Relaxed structures from a DFT study of InCl3 adsorbed on bare Rh(111)

They can include metastable forms and reference structures, such as a clean host or a free molecule. Learned potentials proposed many of the starting structures, and made any amorphous part.

A slab (Cl3InRh64), relaxed in r2SCAN+rVV10 with the first 32 atoms held:
68
Lattice="10.7142 0 0 -5.3571 9.2788 0 0 0 27" pbc="T T F"
Rh 0 1.546 5
Rh 2.679 1.546 5
Rh 5.357 1.546 5
Rh 8.036 1.546 5
Rh -1.339 3.866 5
Rh 1.339 3.866 5
Rh 4.018 3.866 5
Rh 6.696 3.866 5
Rh -2.679 6.186 5
Rh 0 6.186 5
Rh 2.679 6.186 5
Rh 5.357 6.186 5
Rh -4.018 8.506 5
Rh -1.339 8.506 5
Rh 1.339 8.506 5
Rh 4.018 8.506 5
Rh 1.339 0.773 7.187
Rh 4.018 0.773 7.187
Rh 6.696 0.773 7.187
Rh 9.375 0.773 7.187
Rh 0 3.093 7.187
Rh 2.679 3.093 7.187
Rh 5.357 3.093 7.187
Rh 8.036 3.093 7.187
Rh -1.339 5.413 7.187
Rh 1.339 5.413 7.187
Rh 4.018 5.413 7.187
Rh 6.696 5.413 7.187
Rh -2.679 7.732 7.187
Rh 0 7.732 7.187
Rh 2.679 7.732 7.187
Rh 5.357 7.732 7.187
Rh 2.675 0.003 9.336
Rh 5.358 0.003 9.334
Rh 1.332 2.325 9.335
Rh 6.692 2.321 9.336
Rh 9.371 2.322 9.334
Rh 2.671 4.626 9.319
Rh 8.031 4.643 9.336
Rh 1.322 6.97 9.321
Rh 4.03 6.97 9.32
Rh 6.692 6.959 9.335
Rh 4.013 2.335 9.36
Rh 5.337 4.638 9.357
Rh 0 4.657 9.359
Rh -1.335 6.957 9.359
Rh 2.682 9.272 9.356
Rh 5.34 9.275 9.361
Rh 2.675 6.192 11.353
Rh 2.665 1.544 11.486
Rh 5.353 1.547 11.492
Rh -0.007 1.552 11.485
Rh 8.022 1.564 11.493
Rh 1.325 3.849 11.484
Rh -1.354 3.864 11.484
Rh 6.699 3.87 11.487
Rh -2.693 6.19 11.492
Rh 5.37 6.195 11.477
Rh -4.015 8.511 11.493
Rh -1.357 8.522 11.49
Rh 1.308 8.526 11.478
Rh 4.01 3.873 11.623
Rh -0.009 6.189 11.621
Rh 4.009 8.508 11.621
In 2.63 6.207 13.84
Cl 3.913 3.984 14.077
Cl 0.077 6.222 14.082
Cl 3.916 8.426 14.075

A slab (Cl3InRh64), relaxed in r2SCAN+rVV10 with the first 32 atoms held:
68
Lattice="10.7142 0 0 -5.3571 9.2788 0 0 0 27" pbc="T T F"
Rh 0 1.546 5
Rh 2.679 1.546 5
Rh 5.357 1.546 5
Rh 8.036 1.546 5
Rh -1.339 3.866 5
Rh 1.339 3.866 5
Rh 4.018 3.866 5
Rh 6.696 3.866 5
Rh -2.679 6.186 5
Rh 0 6.186 5
Rh 2.679 6.186 5
Rh 5.357 6.186 5
Rh -4.018 8.506 5
Rh -1.339 8.506 5
Rh 1.339 8.506 5
Rh 4.018 8.506 5
Rh 1.339 0.773 7.187
Rh 4.018 0.773 7.187
Rh 6.696 0.773 7.187
Rh 9.375 0.773 7.187
Rh 0 3.093 7.187
Rh 2.679 3.093 7.187
Rh 5.357 3.093 7.187
Rh 8.036 3.093 7.187
Rh -1.339 5.413 7.187
Rh 1.339 5.413 7.187
Rh 4.018 5.413 7.187
Rh 6.696 5.413 7.187
Rh -2.679 7.732 7.187
Rh 0 7.732 7.187
Rh 2.679 7.732 7.187
Rh 5.357 7.732 7.187
Rh 2.678 0.002 9.335
Rh 5.359 0.002 9.333
Rh 8.028 0 9.35
Rh 10.708 0.003 9.328
Rh 4.015 2.319 9.339
Rh 9.374 2.318 9.331
Rh -0.001 4.642 9.336
Rh 2.673 4.646 9.335
Rh 5.349 4.638 9.338
Rh 8.034 4.639 9.327
Rh -4.02 6.965 9.33
Rh 1.338 6.965 9.338
Rh 1.347 2.324 9.395
Rh 6.68 2.304 9.363
Rh -1.321 6.97 9.386
Rh 3.995 6.955 9.364
Rh -0.012 1.549 11.493
Rh 2.634 1.563 11.53
Rh 5.376 1.576 11.53
Rh 8.039 1.6 11.508
Rh 1.327 3.837 11.523
Rh -1.375 3.863 11.486
Rh 4.046 3.891 11.485
Rh 6.696 3.883 11.488
Rh -2.699 6.183 11.483
Rh -0.045 6.203 11.532
Rh 2.712 6.196 11.53
Rh 5.368 6.185 11.488
Rh -4.047 8.493 11.485
Rh -1.354 8.476 11.528
Rh 1.333 8.51 11.503
Rh 4.061 8.489 11.508
Cl 3.971 0.789 13.364
Cl 1.311 5.395 13.363
In 8.108 0.042 13.65
Cl 2.607 9.241 15.96

A slab (Cl3InRh64), relaxed in r2SCAN+rVV10 with the first 32 atoms held:
68
Lattice="10.7142 0 0 -5.3571 9.2788 0 0 0 27" pbc="T T F"
Rh 0 1.546 5
Rh 2.679 1.546 5
Rh 5.357 1.546 5
Rh 8.036 1.546 5
Rh -1.339 3.866 5
Rh 1.339 3.866 5
Rh 4.018 3.866 5
Rh 6.696 3.866 5
Rh -2.679 6.186 5
Rh 0 6.186 5
Rh 2.679 6.186 5
Rh 5.357 6.186 5
Rh -4.018 8.506 5
Rh -1.339 8.506 5
Rh 1.339 8.506 5
Rh 4.018 8.506 5
Rh 1.339 0.773 7.187
Rh 4.018 0.773 7.187
Rh 6.696 0.773 7.187
Rh 9.375 0.773 7.187
Rh 0 3.093 7.187
Rh 2.679 3.093 7.187
Rh 5.357 3.093 7.187
Rh 8.036 3.093 7.187
Rh -1.339 5.413 7.187
Rh 1.339 5.413 7.187
Rh 4.018 5.413 7.187
Rh 6.696 5.413 7.187
Rh -2.679 7.732 7.187
Rh 0 7.732 7.187
Rh 2.679 7.732 7.187
Rh 5.357 7.732 7.187
Rh 2.674 0.003 9.31
Rh 5.354 0.002 9.332
Rh 8.035 0.003 9.312
Rh 1.346 2.327 9.331
Rh 9.362 2.328 9.332
Rh -0.002 4.639 9.312
Rh 5.354 4.641 9.338
Rh -1.342 6.962 9.332
Rh 1.334 6.963 9.33
Rh 5.355 9.271 9.331
Rh 4.029 2.322 9.37
Rh 6.677 2.32 9.37
Rh -2.688 4.657 9.37
Rh 2.681 4.656 9.369
Rh 4.006 6.949 9.37
Rh 6.701 6.949 9.37
Rh -0.007 6.136 11.434
Rh -1.399 8.541 11.431
Rh 1.38 8.538 11.433
Rh -0.01 1.553 11.481
Rh 2.652 1.559 11.485
Rh 8.051 1.555 11.485
Rh -1.339 3.849 11.485
Rh 1.327 3.856 11.483
Rh 4.012 3.871 11.502
Rh 6.684 3.874 11.497
Rh 5.35 6.189 11.502
Rh -4.041 8.524 11.486
Rh 4.022 8.522 11.483
Rh 5.351 1.537 11.647
Rh -2.673 6.197 11.646
Rh 2.657 6.2 11.641
In -0.009 7.739 13.604
Cl 5.336 1.081 14.04
Cl -2.287 6.44 14.038
Cl 2.264 6.431 14.038

A slab (Cl3InRh64), relaxed in r2SCAN+rVV10 with the first 32 atoms held:
68
Lattice="10.7142 0 0 -5.3571 9.2788 0 0 0 27" pbc="T T F"
Rh 0 1.546 5
Rh 2.679 1.546 5
Rh 5.357 1.546 5
Rh 8.036 1.546 5
Rh -1.339 3.866 5
Rh 1.339 3.866 5
Rh 4.018 3.866 5
Rh 6.696 3.866 5
Rh -2.679 6.186 5
Rh 0 6.186 5
Rh 2.679 6.186 5
Rh 5.357 6.186 5
Rh -4.018 8.506 5
Rh -1.339 8.506 5
Rh 1.339 8.506 5
Rh 4.018 8.506 5
Rh 1.339 0.773 7.187
Rh 4.018 0.773 7.187
Rh 6.696 0.773 7.187
Rh 9.375 0.773 7.187
Rh 0 3.093 7.187
Rh 2.679 3.093 7.187
Rh 5.357 3.093 7.187
Rh 8.036 3.093 7.187
Rh -1.339 5.413 7.187
Rh 1.339 5.413 7.187
Rh 4.018 5.413 7.187
Rh 6.696 5.413 7.187
Rh -2.679 7.732 7.187
Rh 0 7.732 7.187
Rh 2.679 7.732 7.187
Rh 5.357 7.732 7.187
Rh 2.679 0.009 9.326
Rh 8.033 0 9.327
Rh 1.341 2.325 9.335
Rh 4.012 2.322 9.334
Rh 6.693 2.324 9.335
Rh -2.678 4.641 9.338
Rh 0 4.641 9.33
Rh 5.35 4.641 9.326
Rh -1.342 6.956 9.337
Rh 4.012 6.961 9.333
Rh -1.338 2.336 9.366
Rh 2.675 4.656 9.37
Rh -4.005 6.95 9.366
Rh 1.327 6.952 9.366
Rh 0.011 9.271 9.362
Rh 5.341 9.272 9.363
Rh -0.003 1.542 11.497
Rh 2.67 1.51 11.514
Rh 5.349 1.556 11.498
Rh 8.023 1.576 11.481
Rh -1.347 3.827 11.527
Rh 1.322 3.86 11.498
Rh 4.051 3.877 11.506
Rh 6.663 3.851 11.484
Rh -2.729 6.217 11.532
Rh -0.005 6.196 11.511
Rh 2.684 6.155 11.537
Rh 5.37 6.172 11.485
Rh -4.022 8.517 11.486
Rh -1.358 8.54 11.485
Rh 1.295 8.541 11.524
Rh 4.048 8.53 11.52
Cl -1.374 5.424 13.355
Cl 2.67 7.77 13.352
In 2.697 3.087 13.652
Cl 2.65 3.24 15.96

A slab (Cl3InRh64), relaxed in rev-vdW-DF2 with the first 32 atoms held:
68
Lattice="10.7806 0 0 -5.3903 9.3363 0 0 0 27.1674" pbc="T T F"
Rh 0 1.556 5.031
Rh 2.696 1.556 5.031
Rh 5.39 1.556 5.031
Rh 8.086 1.556 5.031
Rh -1.347 3.89 5.031
Rh 1.347 3.89 5.031
Rh 4.043 3.89 5.031
Rh 6.737 3.89 5.031
Rh -2.696 6.224 5.031
Rh 0 6.224 5.031
Rh 2.696 6.224 5.031
Rh 5.39 6.224 5.031
Rh -4.043 8.559 5.031
Rh -1.347 8.559 5.031
Rh 1.347 8.559 5.031
Rh 4.043 8.559 5.031
Rh 1.347 0.778 7.232
Rh 4.043 0.778 7.232
Rh 6.737 0.778 7.232
Rh 9.433 0.778 7.232
Rh 0 3.112 7.232
Rh 2.696 3.112 7.232
Rh 5.39 3.112 7.232
Rh 8.086 3.112 7.232
Rh -1.347 5.447 7.232
Rh 1.347 5.447 7.232
Rh 4.043 5.447 7.232
Rh 6.738 5.447 7.232
Rh -2.696 7.78 7.232
Rh 0 7.78 7.232
Rh 2.696 7.78 7.232
Rh 5.39 7.78 7.232
Rh 2.686 0.01 9.391
Rh 5.392 0.006 9.399
Rh 8.091 0.004 9.39
Rh 10.768 -0.001 9.406
Rh -1.35 2.345 9.404
Rh 1.349 2.331 9.402
Rh 4.038 2.337 9.38
Rh 6.725 2.338 9.416
Rh -0.006 4.66 9.388
Rh 2.695 4.676 9.416
Rh 5.386 4.671 9.426
Rh 8.079 4.671 9.379
Rh -1.359 7.004 9.405
Rh 1.348 6.999 9.403
Rh 4.041 7.004 9.379
Rh 6.738 6.998 9.411
Rh 8.088 1.537 11.544
Rh 1.316 3.901 11.546
Rh -4.034 8.579 11.542
Rh -0.008 1.559 11.557
Rh 2.669 1.554 11.603
Rh 5.392 1.553 11.605
Rh -1.337 3.883 11.609
Rh 4.024 3.883 11.58
Rh 6.749 3.888 11.58
Rh -2.701 6.239 11.601
Rh 0.009 6.218 11.563
Rh 2.676 6.229 11.6
Rh 5.379 6.244 11.59
Rh -1.368 8.555 11.559
Rh 1.337 8.579 11.566
Rh 4.033 8.582 11.603
Cl 4.036 2.35 13.485
Cl 8.079 4.651 13.486
Cl 4.067 6.999 13.487
In -0.023 7.782 13.85

A slab (Cl3InRh64), relaxed in vdW-DF2 with the first 32 atoms held:
68
Lattice="11.1738 0 0 -5.5869 9.6768 0 0 0 28.1583" pbc="T T F"
Rh 0 1.612 5.215
Rh 2.794 1.612 5.215
Rh 5.587 1.612 5.215
Rh 8.381 1.612 5.215
Rh -1.396 4.032 5.215
Rh 1.396 4.032 5.215
Rh 4.19 4.032 5.215
Rh 6.983 4.032 5.215
Rh -2.794 6.451 5.215
Rh 0 6.451 5.215
Rh 2.794 6.451 5.215
Rh 5.587 6.451 5.215
Rh -4.19 8.871 5.215
Rh -1.396 8.871 5.215
Rh 1.396 8.871 5.215
Rh 4.19 8.871 5.215
Rh 1.396 0.806 7.495
Rh 4.19 0.806 7.495
Rh 6.983 0.806 7.495
Rh 9.777 0.806 7.495
Rh 0 3.226 7.495
Rh 2.794 3.226 7.495
Rh 5.587 3.226 7.495
Rh 8.381 3.226 7.495
Rh -1.396 5.645 7.495
Rh 1.396 5.645 7.495
Rh 4.19 5.645 7.495
Rh 6.983 5.645 7.495
Rh -2.794 8.064 7.495
Rh 0 8.064 7.495
Rh 2.794 8.064 7.495
Rh 5.587 8.064 7.495
Rh 2.786 0.004 9.737
Rh 8.386 0.001 9.711
Rh -1.394 2.417 9.73
Rh 0.002 4.833 9.711
Rh 2.789 4.844 9.73
Rh 5.579 4.843 9.726
Rh -1.399 7.272 9.738
Rh 4.183 7.259 9.731
Rh -0.014 9.671 9.74
Rh 1.419 2.41 9.766
Rh 4.188 2.438 9.763
Rh 6.965 2.409 9.755
Rh -2.794 4.86 9.755
Rh 1.412 7.249 9.777
Rh 6.966 7.25 9.763
Rh -5.568 9.662 9.766
Rh -0.017 1.623 11.986
Rh 5.625 1.644 12.036
Rh 8.385 1.618 11.976
Rh 2.757 1.653 12.033
Rh -1.399 4.025 11.976
Rh 1.34 4.028 11.972
Rh 4.177 4.032 11.978
Rh 7.022 4.01 11.959
Rh -2.801 6.401 12.034
Rh -0.025 6.409 12.003
Rh 2.733 6.486 12.04
Rh 5.581 6.463 11.978
Rh -1.357 8.847 11.955
Rh -4.243 8.883 12.032
Rh 1.421 8.914 12.003
Rh 4.165 8.922 11.972
Cl 4.165 5.664 13.985
Cl 4.22 1.378 14.08
Cl -3.25 7.764 14.076
In 0.641 7.695 14.467

A slab (Cl3InRh64), relaxed in rev-vdW-DF2 with the first 32 atoms held:
68
Lattice="10.7806 0 0 -5.3903 9.3363 0 0 0 27.1674" pbc="T T F"
Rh 0 1.556 5.031
Rh 2.696 1.556 5.031
Rh 5.39 1.556 5.031
Rh 8.086 1.556 5.031
Rh -1.347 3.89 5.031
Rh 1.347 3.89 5.031
Rh 4.043 3.89 5.031
Rh 6.737 3.89 5.031
Rh -2.696 6.224 5.031
Rh 0 6.224 5.031
Rh 2.696 6.224 5.031
Rh 5.39 6.224 5.031
Rh -4.043 8.559 5.031
Rh -1.347 8.559 5.031
Rh 1.347 8.559 5.031
Rh 4.043 8.559 5.031
Rh 1.347 0.778 7.232
Rh 4.043 0.778 7.232
Rh 6.737 0.778 7.232
Rh 9.433 0.778 7.232
Rh 0 3.112 7.232
Rh 2.696 3.112 7.232
Rh 5.39 3.112 7.232
Rh 8.086 3.112 7.232
Rh -1.347 5.447 7.232
Rh 1.347 5.447 7.232
Rh 4.043 5.447 7.232
Rh 6.738 5.447 7.232
Rh -2.696 7.78 7.232
Rh 0 7.78 7.232
Rh 2.696 7.78 7.232
Rh 5.39 7.78 7.232
Rh 2.694 0.009 9.388
Rh 8.082 0 9.39
Rh 1.348 2.339 9.395
Rh 4.037 2.336 9.395
Rh 6.733 2.339 9.394
Rh -1.347 2.351 9.422
Rh -2.696 4.67 9.399
Rh 0 4.669 9.393
Rh 2.691 4.685 9.428
Rh 5.381 4.669 9.389
Rh -4.031 6.994 9.422
Rh -1.351 7 9.398
Rh 1.335 6.996 9.425
Rh 4.036 7.004 9.395
Rh 0.01 9.33 9.419
Rh 5.374 9.331 9.42
Rh 2.687 1.521 11.583
Rh -0.003 1.552 11.569
Rh 5.383 1.565 11.57
Rh 8.073 1.584 11.554
Rh -1.356 3.851 11.597
Rh 1.333 3.885 11.571
Rh 4.074 3.9 11.579
Rh 6.706 3.876 11.557
Rh -0.005 6.235 11.583
Rh 2.701 6.195 11.605
Rh 5.403 6.212 11.558
Rh -2.744 6.255 11.602
Rh -4.047 8.569 11.557
Rh -1.366 8.591 11.557
Rh 1.304 8.593 11.595
Rh 4.074 8.583 11.592
Cl -1.381 5.456 13.429
Cl 2.687 7.816 13.426
In 2.714 3.098 13.754
Cl 2.65 3.162 16.088

A slab (Cl3InRh64), relaxed in vdW-DF2 with the first 32 atoms held:
68
Lattice="11.1738 0 0 -5.5869 9.6768 0 0 0 28.1583" pbc="T T F"
Rh 0 1.612 5.215
Rh 2.794 1.612 5.215
Rh 5.587 1.612 5.215
Rh 8.381 1.612 5.215
Rh -1.396 4.032 5.215
Rh 1.396 4.032 5.215
Rh 4.19 4.032 5.215
Rh 6.983 4.032 5.215
Rh -2.794 6.451 5.215
Rh 0 6.451 5.215
Rh 2.794 6.451 5.215
Rh 5.587 6.451 5.215
Rh -4.19 8.871 5.215
Rh -1.396 8.871 5.215
Rh 1.396 8.871 5.215
Rh 4.19 8.871 5.215
Rh 1.396 0.806 7.495
Rh 4.19 0.806 7.495
Rh 6.983 0.806 7.495
Rh 9.777 0.806 7.495
Rh 0 3.226 7.495
Rh 2.794 3.226 7.495
Rh 5.587 3.226 7.495
Rh 8.381 3.226 7.495
Rh -1.396 5.645 7.495
Rh 1.396 5.645 7.495
Rh 4.19 5.645 7.495
Rh 6.983 5.645 7.495
Rh -2.794 8.064 7.495
Rh 0 8.064 7.495
Rh 2.794 8.064 7.495
Rh 5.587 8.064 7.495
Rh 2.792 0.012 9.725
Rh 8.377 -0.001 9.725
Rh 1.398 2.425 9.731
Rh 4.182 2.422 9.732
Rh 6.978 2.424 9.728
Rh -2.794 4.842 9.736
Rh 0.001 4.839 9.732
Rh 5.574 4.838 9.728
Rh -1.401 7.255 9.735
Rh 4.183 7.26 9.73
Rh -1.396 2.443 9.766
Rh 2.788 4.86 9.776
Rh -4.172 7.245 9.768
Rh 1.379 7.248 9.77
Rh 0.015 9.667 9.764
Rh 5.564 9.668 9.764
Rh -0.003 1.607 11.984
Rh 2.784 1.57 12.014
Rh 5.58 1.624 11.986
Rh 8.366 1.645 11.966
Rh -1.407 3.978 12.018
Rh 1.377 4.025 11.998
Rh 4.229 4.044 12.015
Rh 6.947 4.013 11.969
Rh 2.801 6.413 12.02
Rh 5.6 6.435 11.973
Rh -2.855 6.489 12.025
Rh 0.001 6.467 11.996
Rh -4.193 8.885 11.977
Rh -1.417 8.909 11.972
Rh 1.342 8.915 12.017
Rh 4.234 8.902 12.01
Cl 2.781 8.106 13.949
Cl -1.44 5.661 13.951
In 2.813 3.206 14.255
Cl 2.755 3.281 16.65
